Relaxed crystal structures

CaLaMnFeO6 (Pc), relaxed in r2SCAN+U:
{"group": "Pc", "cell": {"a": 5.427, "b": 5.438, "c": 9.385, "beta": 125.24}, "sites": [["Ca", "2a", 0, 0.2145, 0], ["La", "2a", 0.4877, 0.273, 0.4997], ["Mn", "2a", 0.2423, 0.2502, 0.7503], ["Fe", "2a", 0.7414, 0.2509, 0.2491], ["O", "2a", 0.0023, 0.4616, 0.7877], ["O", "2a", 0.0575, 0.0228, 0.2826], ["O", "2a", 0.4146, 0.472, 0.2118], ["O", "2a", 0.4812, 0.0319, 0.7174], ["O", "2a", 0.5588, 0.2595, 0.9944], ["O", "2a", 0.9363, 0.2359, 0.5051]]}

Ca8La8Mn7Fe8ScO48 (P1), relaxed in r2SCAN+U:
{"group": "P1", "cell": {"a": 10.884, "b": 10.883, "c": 10.882, "alpha": 60.01, "beta": 119.92, "gamma": 119.81}, "sites": [["Ca", "1a", 0.393, 0.3926, 0.0023], ["Ca", "1a", 0.3556, 0.8518, 0.5071], ["Ca", "1a", 0.8915, 0.8904, 0.507], ["Ca", "1a", 0.8558, 0.3565, 0.0042], ["Ca", "1a", 0.3943, 0.3945, 0.5076], ["Ca", "1a", 0.3566, 0.8534, 0.0054], ["Ca", "1a", 0.8952, 0.8916, 0.0073], ["Ca", "1a", 0.861, 0.3555, 0.5075], ["La", "1a", 0.6134, 0.1085, 0.2609], ["La", "1a", 0.1321, 0.1341, 0.2602], ["La", "1a", 0.1125, 0.6111, 0.7612], ["La", "1a", 0.6367, 0.6363, 0.7624], ["La", "1a", 0.6136, 0.1094, 0.7666], ["La", "1a", 0.1385, 0.1347, 0.7639], ["La", "1a", 0.1145, 0.6108, 0.2623], ["La", "1a", 0.6392, 0.6385, 0.2618], ["Sc", "1a", 0.4989, 0.2478, 0.3846], ["Mn", "1a", 0.5, 0.7482, 0.385], ["Mn", "1a", -0.0001, 0.7483, 0.885], ["Mn", "1a", 0.0004, 0.2486, 0.8851], ["Mn", "1a", 0.5, 0.2484, 0.8848], ["Mn", "1a", 0.4998, 0.7485, 0.8849], ["Mn", "1a", 0, 0.7481, 0.3848], ["Mn", "1a", 0, 0.2483, 0.3852], ["Fe", "1a", 0.7517, 0.9978, 0.6374], ["Fe", "1a", 0.2508, 0.9959, 0.1364], ["Fe", "1a", 0.2489, 0.4972, 0.1335], ["Fe", "1a", 0.7515, 0.5, 0.6352], ["Fe", "1a", 0.7506, 0.9978, 0.1354], ["Fe", "1a", 0.2496, 0.9988, 0.6355], ["Fe", "1a", 0.2499, 0.4972, 0.6354], ["Fe", "1a", 0.7522, 0.4979, 0.1349], ["O", "1a", 0.3677, 0.1589, 0.5133], ["O", "1a", 0.5869, 0.8739, 0.5039], ["O", "1a", 0.8462, 0.1297, 0.4761], ["O", "1a", 0.1227, 0.9014, 0.4766], ["O", "1a", 0.6597, 0.8656, 0.8014], ["O", "1a", 0.3743, 0.077, 0.2965], ["O", "1a", 0.6337, 0.3432, 0.2586], ["O", "1a", 0.4062, 0.6239, 0.7645], ["O", "1a", 0.3617, 0.3695, 0.2131], ["O", "1a", 0.3839, 0.8768, 0.7269], ["O", "1a", 0.64, 0.1283, 0.551], ["O", "1a", 0.6179, 0.6229, 0.5402], ["O", "1a", 0.8757, 0.661, 0.0058], ["O", "1a", 0.0824, 0.3749, 0.0012], ["O", "1a", 0.3457, 0.6323, 0.9745], ["O", "1a", 0.6231, 0.4027, 0.9745], ["O", "1a", 0.1587, 0.3663, 0.2999], ["O", "1a", 0.8798, 0.591, 0.7978], ["O", "1a", 0.125, 0.8411, 0.7645], ["O", "1a", 0.9055, 0.1231, 0.2651], ["O", "1a", 0.8731, 0.8662, 0.7274], ["O", "1a", 0.888, 0.3791, 0.2251], ["O", "1a", 0.1298, 0.6325, 0.0374], ["O", "1a", 0.117, 0.1197, 0.0391], ["O", "1a", 0.3773, 0.1617, 0.0064], ["O", "1a", 0.5882, 0.8726, 0.0057], ["O", "1a", 0.8487, 0.1271, 0.9788], ["O", "1a", 0.1205, 0.9002, 0.9782], ["O", "1a", 0.6579, 0.8683, 0.298], ["O", "1a", 0.3781, 0.0882, 0.8021], ["O", "1a", 0.624, 0.3404, 0.764], ["O", "1a", 0.4081, 0.6207, 0.2675], ["O", "1a", 0.3732, 0.3658, 0.7284], ["O", "1a", 0.3812, 0.8715, 0.2245], ["O", "1a", 0.6302, 0.1331, 0.0363], ["O", "1a", 0.6136, 0.6169, 0.0378], ["O", "1a", 0.8792, 0.6645, 0.5071], ["O", "1a", 0.0885, 0.3722, 0.5057], ["O", "1a", 0.3478, 0.6276, 0.478], ["O", "1a", 0.6259, 0.4131, 0.4796], ["O", "1a", 0.1578, 0.3692, 0.7982], ["O", "1a", 0.8788, 0.59, 0.299], ["O", "1a", 0.1204, 0.837, 0.2619], ["O", "1a", 0.9124, 0.1207, 0.77], ["O", "1a", 0.8741, 0.8668, 0.2276], ["O", "1a", 0.8822, 0.3745, 0.7263], ["O", "1a", 0.1288, 0.6317, 0.537], ["O", "1a", 0.1091, 0.1139, 0.5396]]}

Ca8La8Mn7Fe8VO48 (P1), relaxed in r2SCAN+U:
{"group": "P1", "cell": {"a": 10.85, "b": 10.86, "c": 10.853, "alpha": 60.05, "beta": 119.84, "gamma": 119.81}, "sites": [["Ca", "1a", 0.393, 0.3926, 0.0023], ["Ca", "1a", 0.358, 0.8545, 0.505], ["Ca", "1a", 0.8946, 0.8923, 0.5057], ["Ca", "1a", 0.859, 0.3576, 0.0047], ["Ca", "1a", 0.3952, 0.3945, 0.5052], ["Ca", "1a", 0.3582, 0.8559, 0.0043], ["Ca", "1a", 0.8967, 0.8931, 0.0048], ["Ca", "1a", 0.8619, 0.3565, 0.5072], ["La", "1a", 0.6156, 0.1108, 0.2608], ["La", "1a", 0.1353, 0.1358, 0.258], ["La", "1a", 0.1139, 0.6117, 0.7614], ["La", "1a", 0.6394, 0.6366, 0.7614], ["La", "1a", 0.6176, 0.1124, 0.7636], ["La", "1a", 0.1391, 0.1354, 0.7615], ["La", "1a", 0.1157, 0.6126, 0.2604], ["La", "1a", 0.6397, 0.6378, 0.2616], ["V", "1a", 0.5011, 0.2491, 0.3835], ["Mn", "1a", 0.5018, 0.7497, 0.3839], ["Mn", "1a", 0.0017, 0.7495, 0.8837], ["Mn", "1a", 0.002, 0.2498, 0.8835], ["Mn", "1a", 0.5018, 0.2497, 0.8837], ["Mn", "1a", 0.5018, 0.7497, 0.8837], ["Mn", "1a", 0.0019, 0.7495, 0.3838], ["Mn", "1a", 0.002, 0.2497, 0.3838], ["Fe", "1a", 0.7516, 0.999, 0.6345], ["Fe", "1a", 0.2537, 0.9992, 0.1353], ["Fe", "1a", 0.2526, 0.498, 0.134], ["Fe", "1a", 0.7522, 0.4996, 0.6333], ["Fe", "1a", 0.752, 0.9985, 0.1343], ["Fe", "1a", 0.2524, 0.9985, 0.6346], ["Fe", "1a", 0.2519, 0.4987, 0.6341], ["Fe", "1a", 0.7532, 0.5003, 0.1339], ["O", "1a", 0.3798, 0.1647, 0.5014], ["O", "1a", 0.5882, 0.8741, 0.5036], ["O", "1a", 0.8488, 0.1295, 0.4756], ["O", "1a", 0.125, 0.9036, 0.4749], ["O", "1a", 0.6613, 0.8682, 0.7997], ["O", "1a", 0.382, 0.0873, 0.2986], ["O", "1a", 0.6254, 0.3405, 0.267], ["O", "1a", 0.409, 0.6252, 0.7634], ["O", "1a", 0.3704, 0.366, 0.2211], ["O", "1a", 0.3867, 0.8789, 0.7248], ["O", "1a", 0.6354, 0.1347, 0.5408], ["O", "1a", 0.6177, 0.6217, 0.5375], ["O", "1a", 0.8774, 0.6627, 0.0044], ["O", "1a", 0.0867, 0.3746, 0.002], ["O", "1a", 0.348, 0.6312, 0.9741], ["O", "1a", 0.6224, 0.4017, 0.977], ["O", "1a", 0.1602, 0.3689, 0.2978], ["O", "1a", 0.8818, 0.5914, 0.7981], ["O", "1a", 0.1271, 0.8421, 0.7636], ["O", "1a", 0.9084, 0.1248, 0.2637], ["O", "1a", 0.8752, 0.8668, 0.7259], ["O", "1a", 0.8846, 0.3767, 0.2263], ["O", "1a", 0.1312, 0.6342, 0.0365], ["O", "1a", 0.1182, 0.1208, 0.0366], ["O", "1a", 0.3781, 0.1625, 0.0044], ["O", "1a", 0.5891, 0.8736, 0.0046], ["O", "1a", 0.8501, 0.1286, 0.9772], ["O", "1a", 0.1223, 0.9023, 0.9756], ["O", "1a", 0.6606, 0.8703, 0.298], ["O", "1a", 0.382, 0.092, 0.7966], ["O", "1a", 0.6267, 0.3421, 0.7639], ["O", "1a", 0.4098, 0.6238, 0.2651], ["O", "1a", 0.3754, 0.3674, 0.7264], ["O", "1a", 0.3847, 0.8754, 0.2248], ["O", "1a", 0.6315, 0.134, 0.036], ["O", "1a", 0.615, 0.6175, 0.0377], ["O", "1a", 0.8793, 0.6646, 0.5048], ["O", "1a", 0.0896, 0.3735, 0.5044], ["O", "1a", 0.3486, 0.6288, 0.4757], ["O", "1a", 0.6226, 0.4068, 0.4756], ["O", "1a", 0.1598, 0.3699, 0.797], ["O", "1a", 0.88, 0.5903, 0.2985], ["O", "1a", 0.1253, 0.8403, 0.2629], ["O", "1a", 0.9113, 0.1236, 0.766], ["O", "1a", 0.876, 0.8678, 0.2259], ["O", "1a", 0.8839, 0.3754, 0.7256], ["O", "1a", 0.1304, 0.6331, 0.5366], ["O", "1a", 0.1172, 0.1195, 0.5363]]}

Ca8La8Mn7Fe8RhO48 (P1), relaxed in r2SCAN+U:
{"group": "P1", "cell": {"a": 10.867, "b": 10.87, "c": 10.865, "alpha": 60.08, "beta": 119.91, "gamma": 119.76}, "sites": [["Ca", "1a", 0.393, 0.3926, 0.0023], ["Ca", "1a", 0.3557, 0.8509, 0.509], ["Ca", "1a", 0.8929, 0.8909, 0.5073], ["Ca", "1a", 0.8573, 0.3561, 0.0069], ["Ca", "1a", 0.3941, 0.3951, 0.5079], ["Ca", "1a", 0.3565, 0.8545, 0.0063], ["Ca", "1a", 0.895, 0.8925, 0.0073], ["Ca", "1a", 0.8602, 0.3562, 0.5079], ["La", "1a", 0.6135, 0.1088, 0.2628], ["La", "1a", 0.1353, 0.1347, 0.2625], ["La", "1a", 0.113, 0.6106, 0.7633], ["La", "1a", 0.638, 0.6362, 0.7638], ["La", "1a", 0.6139, 0.1109, 0.7669], ["La", "1a", 0.1379, 0.1349, 0.7632], ["La", "1a", 0.1141, 0.6114, 0.2633], ["La", "1a", 0.6388, 0.6389, 0.2615], ["Rh", "1a", 0.5005, 0.2485, 0.3861], ["Mn", "1a", 0.5004, 0.7486, 0.3861], ["Mn", "1a", 0.0004, 0.7486, 0.8859], ["Mn", "1a", 0.0005, 0.2486, 0.886], ["Mn", "1a", 0.5004, 0.2487, 0.886], ["Mn", "1a", 0.5004, 0.7489, 0.8857], ["Mn", "1a", 0.0003, 0.7485, 0.3859], ["Mn", "1a", 0.0004, 0.2487, 0.3858], ["Fe", "1a", 0.7519, 0.9974, 0.6376], ["Fe", "1a", 0.2506, 0.9974, 0.1358], ["Fe", "1a", 0.2496, 0.4979, 0.1357], ["Fe", "1a", 0.7523, 0.4997, 0.6371], ["Fe", "1a", 0.7511, 0.9982, 0.1364], ["Fe", "1a", 0.2502, 0.9972, 0.637], ["Fe", "1a", 0.2501, 0.4972, 0.6363], ["Fe", "1a", 0.7527, 0.4996, 0.1355], ["O", "1a", 0.3713, 0.1656, 0.5074], ["O", "1a", 0.5868, 0.8741, 0.5053], ["O", "1a", 0.847, 0.1297, 0.4772], ["O", "1a", 0.1231, 0.9015, 0.4777], ["O", "1a", 0.6594, 0.867, 0.8012], ["O", "1a", 0.3761, 0.08, 0.3042], ["O", "1a", 0.6317, 0.338, 0.2656], ["O", "1a", 0.4069, 0.6242, 0.7653], ["O", "1a", 0.3662, 0.3645, 0.2173], ["O", "1a", 0.385, 0.8776, 0.7275], ["O", "1a", 0.6381, 0.1342, 0.5492], ["O", "1a", 0.6177, 0.6217, 0.5402], ["O", "1a", 0.8765, 0.6632, 0.0058], ["O", "1a", 0.0853, 0.3741, 0.0042], ["O", "1a", 0.347, 0.6307, 0.977], ["O", "1a", 0.6224, 0.4021, 0.9771], ["O", "1a", 0.1593, 0.3671, 0.3007], ["O", "1a", 0.8805, 0.5897, 0.8012], ["O", "1a", 0.1254, 0.8395, 0.7666], ["O", "1a", 0.9066, 0.1238, 0.2657], ["O", "1a", 0.8737, 0.8655, 0.7272], ["O", "1a", 0.8867, 0.3783, 0.227], ["O", "1a", 0.1301, 0.6336, 0.0395], ["O", "1a", 0.1168, 0.1197, 0.0394], ["O", "1a", 0.378, 0.1618, 0.0083], ["O", "1a", 0.5881, 0.8731, 0.0064], ["O", "1a", 0.8485, 0.1277, 0.979], ["O", "1a", 0.121, 0.9021, 0.9767], ["O", "1a", 0.6583, 0.8689, 0.2992], ["O", "1a", 0.3789, 0.0898, 0.8009], ["O", "1a", 0.6236, 0.3412, 0.7645], ["O", "1a", 0.4087, 0.6214, 0.2682], ["O", "1a", 0.3733, 0.366, 0.7296], ["O", "1a", 0.3819, 0.8733, 0.2271], ["O", "1a", 0.6305, 0.1335, 0.0375], ["O", "1a", 0.6138, 0.6172, 0.0386], ["O", "1a", 0.8786, 0.6636, 0.5078], ["O", "1a", 0.0886, 0.3725, 0.5066], ["O", "1a", 0.3481, 0.6275, 0.4789], ["O", "1a", 0.6247, 0.4116, 0.475], ["O", "1a", 0.1579, 0.3689, 0.7991], ["O", "1a", 0.8789, 0.5903, 0.3], ["O", "1a", 0.1224, 0.8389, 0.2638], ["O", "1a", 0.9106, 0.1218, 0.7689], ["O", "1a", 0.8742, 0.8669, 0.2285], ["O", "1a", 0.8824, 0.3747, 0.7277], ["O", "1a", 0.129, 0.6319, 0.5382], ["O", "1a", 0.1122, 0.1158, 0.5392]]}

Ca8La8Mn7Fe8ZrO48 (P1), relaxed in r2SCAN+U:
{"group": "P1", "cell": {"a": 10.908, "b": 10.906, "c": 10.897, "alpha": 60.07, "beta": 119.93, "gamma": 119.76}, "sites": [["Ca", "1a", 0.393, 0.3926, 0.0023], ["Ca", "1a", 0.3547, 0.8453, 0.5148], ["Ca", "1a", 0.8923, 0.8872, 0.5148], ["Ca", "1a", 0.8568, 0.357, 0.0097], ["Ca", "1a", 0.3938, 0.3955, 0.5149], ["Ca", "1a", 0.3542, 0.85, 0.0096], ["Ca", "1a", 0.898, 0.8907, 0.0123], ["Ca", "1a", 0.8676, 0.3553, 0.5156], ["La", "1a", 0.6164, 0.1043, 0.2648], ["La", "1a", 0.1254, 0.13, 0.263], ["La", "1a", 0.1115, 0.6081, 0.7676], ["La", "1a", 0.6396, 0.6364, 0.7692], ["La", "1a", 0.6144, 0.1053, 0.7788], ["La", "1a", 0.1394, 0.1322, 0.7696], ["La", "1a", 0.1144, 0.609, 0.2671], ["La", "1a", 0.642, 0.6422, 0.2655], ["Zr", "1a", 0.4988, 0.2456, 0.3902], ["Mn", "1a", 0.5006, 0.7463, 0.3909], ["Mn", "1a", 0.0006, 0.7466, 0.8906], ["Mn", "1a", 0.0011, 0.2468, 0.8906], ["Mn", "1a", 0.5006, 0.2471, 0.8902], ["Mn", "1a", 0.5001, 0.7464, 0.8905], ["Mn", "1a", 0.0011, 0.7462, 0.3906], ["Mn", "1a", 0.0006, 0.2465, 0.3912], ["Fe", "1a", 0.7533, 0.996, 0.6441], ["Fe", "1a", 0.2517, 0.9932, 0.1416], ["Fe", "1a", 0.2486, 0.4953, 0.1388], ["Fe", "1a", 0.7523, 0.4992, 0.6414], ["Fe", "1a", 0.7517, 0.9961, 0.1411], ["Fe", "1a", 0.2492, 0.9956, 0.6417], ["Fe", "1a", 0.2504, 0.4955, 0.6411], ["Fe", "1a", 0.7538, 0.4972, 0.1401], ["O", "1a", 0.3687, 0.1617, 0.518], ["O", "1a", 0.5875, 0.8736, 0.5087], ["O", "1a", 0.8463, 0.131, 0.4813], ["O", "1a", 0.1254, 0.9005, 0.4807], ["O", "1a", 0.6608, 0.8629, 0.8087], ["O", "1a", 0.3764, 0.0707, 0.3081], ["O", "1a", 0.6344, 0.3365, 0.2659], ["O", "1a", 0.4068, 0.6229, 0.7692], ["O", "1a", 0.3604, 0.3642, 0.2143], ["O", "1a", 0.3867, 0.8767, 0.7326], ["O", "1a", 0.6422, 0.1296, 0.5615], ["O", "1a", 0.6192, 0.6226, 0.5466], ["O", "1a", 0.8775, 0.6614, 0.0109], ["O", "1a", 0.0816, 0.3735, 0.0056], ["O", "1a", 0.3455, 0.6314, 0.9789], ["O", "1a", 0.6254, 0.4016, 0.9791], ["O", "1a", 0.1593, 0.3618, 0.3059], ["O", "1a", 0.88, 0.5886, 0.8051], ["O", "1a", 0.1245, 0.8367, 0.7706], ["O", "1a", 0.9031, 0.1209, 0.2709], ["O", "1a", 0.8743, 0.8639, 0.7331], ["O", "1a", 0.8909, 0.3788, 0.2312], ["O", "1a", 0.1296, 0.6309, 0.0438], ["O", "1a", 0.1194, 0.1191, 0.0453], ["O", "1a", 0.381, 0.1605, 0.0147], ["O", "1a", 0.5887, 0.8701, 0.0126], ["O", "1a", 0.8516, 0.1243, 0.9869], ["O", "1a", 0.1221, 0.8997, 0.9817], ["O", "1a", 0.6588, 0.8667, 0.3037], ["O", "1a", 0.3776, 0.0862, 0.8085], ["O", "1a", 0.6213, 0.3384, 0.7664], ["O", "1a", 0.4095, 0.6172, 0.2747], ["O", "1a", 0.3731, 0.3639, 0.7363], ["O", "1a", 0.3825, 0.8692, 0.2297], ["O", "1a", 0.6323, 0.1324, 0.0391], ["O", "1a", 0.612, 0.6133, 0.044], ["O", "1a", 0.8812, 0.6639, 0.5133], ["O", "1a", 0.0914, 0.3708, 0.5115], ["O", "1a", 0.3484, 0.6257, 0.4836], ["O", "1a", 0.6251, 0.416, 0.4794], ["O", "1a", 0.1569, 0.3678, 0.8023], ["O", "1a", 0.8779, 0.5879, 0.3054], ["O", "1a", 0.12, 0.8339, 0.2667], ["O", "1a", 0.9147, 0.1183, 0.7773], ["O", "1a", 0.8764, 0.8668, 0.2334], ["O", "1a", 0.881, 0.3713, 0.732], ["O", "1a", 0.1282, 0.6285, 0.5428], ["O", "1a", 0.1071, 0.1103, 0.5451]]}

Ca8La8Mn7Fe8ZrO48 (P1), relaxed in HSE06:
{"group": "P1", "cell": {"a": 10.874, "b": 10.87, "c": 10.857, "alpha": 60.09, "beta": 119.9, "gamma": 119.73}, "sites": [["Ca", "1a", 0.393, 0.3926, 0.0023], ["Ca", "1a", 0.3556, 0.8462, 0.5148], ["Ca", "1a", 0.8924, 0.8874, 0.515], ["Ca", "1a", 0.8577, 0.3581, 0.0096], ["Ca", "1a", 0.3936, 0.3954, 0.5147], ["Ca", "1a", 0.3549, 0.8507, 0.0094], ["Ca", "1a", 0.898, 0.8907, 0.0122], ["Ca", "1a", 0.8687, 0.3561, 0.5158], ["La", "1a", 0.6159, 0.1036, 0.2647], ["La", "1a", 0.1261, 0.1311, 0.2629], ["La", "1a", 0.1111, 0.6077, 0.7678], ["La", "1a", 0.6408, 0.6376, 0.7693], ["La", "1a", 0.6139, 0.1047, 0.7794], ["La", "1a", 0.1407, 0.1332, 0.7698], ["La", "1a", 0.1142, 0.6088, 0.267], ["La", "1a", 0.6436, 0.6438, 0.2657], ["Zr", "1a", 0.4997, 0.2461, 0.3902], ["Mn", "1a", 0.5009, 0.7464, 0.3908], ["Mn", "1a", 0.0012, 0.7471, 0.8905], ["Mn", "1a", 0.0015, 0.2471, 0.8904], ["Mn", "1a", 0.5012, 0.2477, 0.8899], ["Mn", "1a", 0.5004, 0.7465, 0.8905], ["Mn", "1a", 0.0019, 0.7468, 0.3906], ["Mn", "1a", 0.0009, 0.2468, 0.3911], ["Fe", "1a", 0.7539, 0.997, 0.6439], ["Fe", "1a", 0.2519, 0.9934, 0.1416], ["Fe", "1a", 0.2495, 0.4959, 0.1387], ["Fe", "1a", 0.7523, 0.4992, 0.6411], ["Fe", "1a", 0.7526, 0.9971, 0.1409], ["Fe", "1a", 0.2492, 0.9957, 0.6412], ["Fe", "1a", 0.251, 0.4962, 0.6409], ["Fe", "1a", 0.7538, 0.4972, 0.14], ["O", "1a", 0.3687, 0.1612, 0.5174], ["O", "1a", 0.5883, 0.8735, 0.5079], ["O", "1a", 0.8469, 0.1318, 0.4803], ["O", "1a", 0.1254, 0.9006, 0.4799], ["O", "1a", 0.66, 0.8624, 0.8085], ["O", "1a", 0.3773, 0.0718, 0.3072], ["O", "1a", 0.6346, 0.3362, 0.2656], ["O", "1a", 0.408, 0.6238, 0.7696], ["O", "1a", 0.3601, 0.3638, 0.215], ["O", "1a", 0.3879, 0.8767, 0.734], ["O", "1a", 0.6423, 0.1297, 0.5621], ["O", "1a", 0.619, 0.6235, 0.5462], ["O", "1a", 0.8784, 0.6613, 0.0102], ["O", "1a", 0.0823, 0.3734, 0.0049], ["O", "1a", 0.3461, 0.632, 0.9779], ["O", "1a", 0.6254, 0.4018, 0.978], ["O", "1a", 0.1583, 0.3616, 0.3056], ["O", "1a", 0.881, 0.5905, 0.8044], ["O", "1a", 0.1242, 0.8367, 0.7708], ["O", "1a", 0.904, 0.1221, 0.271], ["O", "1a", 0.8751, 0.8637, 0.7345], ["O", "1a", 0.8923, 0.3791, 0.2323], ["O", "1a", 0.1293, 0.6316, 0.0431], ["O", "1a", 0.1193, 0.12, 0.0447], ["O", "1a", 0.3818, 0.1606, 0.0138], ["O", "1a", 0.5897, 0.87, 0.0121], ["O", "1a", 0.8523, 0.125, 0.986], ["O", "1a", 0.1222, 0.8995, 0.9811], ["O", "1a", 0.6582, 0.8665, 0.3034], ["O", "1a", 0.3787, 0.0879, 0.8081], ["O", "1a", 0.6211, 0.3381, 0.7666], ["O", "1a", 0.4105, 0.6182, 0.2749], ["O", "1a", 0.3736, 0.3633, 0.7372], ["O", "1a", 0.3838, 0.8692, 0.2307], ["O", "1a", 0.6322, 0.1332, 0.0384], ["O", "1a", 0.612, 0.6143, 0.0437], ["O", "1a", 0.8821, 0.6644, 0.5125], ["O", "1a", 0.0922, 0.3708, 0.5108], ["O", "1a", 0.349, 0.6266, 0.4826], ["O", "1a", 0.6259, 0.417, 0.4787], ["O", "1a", 0.1563, 0.3677, 0.802], ["O", "1a", 0.8789, 0.5898, 0.3049], ["O", "1a", 0.12, 0.8335, 0.2672], ["O", "1a", 0.9159, 0.1196, 0.7773], ["O", "1a", 0.8775, 0.8669, 0.2345], ["O", "1a", 0.8825, 0.3717, 0.7331], ["O", "1a", 0.1281, 0.6294, 0.5425], ["O", "1a", 0.1071, 0.1114, 0.5447]]}

Ca8La8Mn7Fe8HfO48 (P1), relaxed in r2SCAN+U:
{"group": "P1", "cell": {"a": 10.904, "b": 10.901, "c": 10.893, "alpha": 60.07, "beta": 119.93, "gamma": 119.77}, "sites": [["Ca", "1a", 0.393, 0.3926, 0.0023], ["Ca", "1a", 0.3548, 0.8459, 0.514], ["Ca", "1a", 0.8926, 0.8875, 0.5142], ["Ca", "1a", 0.857, 0.3571, 0.0092], ["Ca", "1a", 0.3937, 0.3951, 0.5142], ["Ca", "1a", 0.3544, 0.8504, 0.0091], ["Ca", "1a", 0.8978, 0.8907, 0.0117], ["Ca", "1a", 0.8673, 0.3554, 0.515], ["La", "1a", 0.6165, 0.1049, 0.2644], ["La", "1a", 0.126, 0.1302, 0.2627], ["La", "1a", 0.1116, 0.6084, 0.7671], ["La", "1a", 0.6396, 0.6363, 0.7686], ["La", "1a", 0.6145, 0.1056, 0.7778], ["La", "1a", 0.1393, 0.1323, 0.769], ["La", "1a", 0.1144, 0.6092, 0.2664], ["La", "1a", 0.6418, 0.6419, 0.2651], ["Hf", "1a", 0.4991, 0.2458, 0.3897], ["Mn", "1a", 0.5006, 0.7465, 0.3904], ["Mn", "1a", 0.0006, 0.7468, 0.8901], ["Mn", "1a", 0.0012, 0.247, 0.8901], ["Mn", "1a", 0.5007, 0.2473, 0.8897], ["Mn", "1a", 0.5002, 0.7465, 0.89], ["Mn", "1a", 0.001, 0.7463, 0.3901], ["Mn", "1a", 0.0007, 0.2467, 0.3907], ["Fe", "1a", 0.753, 0.9962, 0.6432], ["Fe", "1a", 0.2519, 0.9937, 0.1413], ["Fe", "1a", 0.249, 0.4954, 0.1385], ["Fe", "1a", 0.7521, 0.499, 0.6406], ["Fe", "1a", 0.7517, 0.9962, 0.1406], ["Fe", "1a", 0.2495, 0.9959, 0.6409], ["Fe", "1a", 0.2504, 0.4956, 0.6405], ["Fe", "1a", 0.7535, 0.4972, 0.1397], ["O", "1a", 0.3693, 0.1618, 0.5167], ["O", "1a", 0.5875, 0.8736, 0.5083], ["O", "1a", 0.8465, 0.1309, 0.4809], ["O", "1a", 0.125, 0.9005, 0.4803], ["O", "1a", 0.6607, 0.8633, 0.8079], ["O", "1a", 0.3768, 0.0721, 0.3076], ["O", "1a", 0.6336, 0.3367, 0.2658], ["O", "1a", 0.4069, 0.6229, 0.7688], ["O", "1a", 0.3615, 0.3641, 0.2152], ["O", "1a", 0.3865, 0.8766, 0.7321], ["O", "1a", 0.6413, 0.1301, 0.5597], ["O", "1a", 0.6189, 0.6223, 0.5458], ["O", "1a", 0.8774, 0.6614, 0.0104], ["O", "1a", 0.0821, 0.3734, 0.0054], ["O", "1a", 0.3457, 0.6311, 0.9786], ["O", "1a", 0.6252, 0.4016, 0.9788], ["O", "1a", 0.1592, 0.3622, 0.3053], ["O", "1a", 0.8801, 0.5888, 0.8044], ["O", "1a", 0.1246, 0.8371, 0.77], ["O", "1a", 0.9033, 0.1209, 0.2705], ["O", "1a", 0.8744, 0.8642, 0.7326], ["O", "1a", 0.8903, 0.3785, 0.2307], ["O", "1a", 0.1297, 0.631, 0.0431], ["O", "1a", 0.1193, 0.1191, 0.0446], ["O", "1a", 0.3808, 0.1606, 0.014], ["O", "1a", 0.5887, 0.8703, 0.012], ["O", "1a", 0.8515, 0.1246, 0.9863], ["O", "1a", 0.1221, 0.8997, 0.9814], ["O", "1a", 0.6589, 0.8668, 0.3033], ["O", "1a", 0.3779, 0.0865, 0.8077], ["O", "1a", 0.6215, 0.3386, 0.766], ["O", "1a", 0.4094, 0.6176, 0.2739], ["O", "1a", 0.3731, 0.364, 0.7355], ["O", "1a", 0.3827, 0.8697, 0.2293], ["O", "1a", 0.6323, 0.1325, 0.0387], ["O", "1a", 0.6123, 0.6136, 0.0434], ["O", "1a", 0.8808, 0.6638, 0.5125], ["O", "1a", 0.0912, 0.371, 0.5108], ["O", "1a", 0.3483, 0.6259, 0.4829], ["O", "1a", 0.6247, 0.415, 0.4788], ["O", "1a", 0.157, 0.3679, 0.8019], ["O", "1a", 0.8781, 0.5881, 0.3049], ["O", "1a", 0.1205, 0.8343, 0.2665], ["O", "1a", 0.9142, 0.1186, 0.7763], ["O", "1a", 0.8763, 0.8668, 0.2327], ["O", "1a", 0.8811, 0.3715, 0.7315], ["O", "1a", 0.1283, 0.6288, 0.5424], ["O", "1a", 0.1078, 0.1109, 0.5445]]}
